Relaxed surfaces of GaGeSe (R-3m)

Miller indices refer to the conventional cell with roughly a = 3.9 Å, c = 33.6 Å. A slab's termination, or an adsorbate's site, needn't be the most stable one. Unless it was free, the lattice is the bulk crystal's, which may come from another functional.

A (0001) slab (2 Ga, 2 Ge and 2 Se atoms), relaxed in r2SCAN+D4:
6
Lattice="3.8664 0 0 -1.9332 3.3484 0 0 0 21.839" pbc="T T F"
Se 0 0 6.97
Ga 1.933 1.116 8.065
Ge 1.933 1.116 10.486
Ge 0 2.232 11.353
Ga 0 2.232 13.774
Se 0 0 14.869
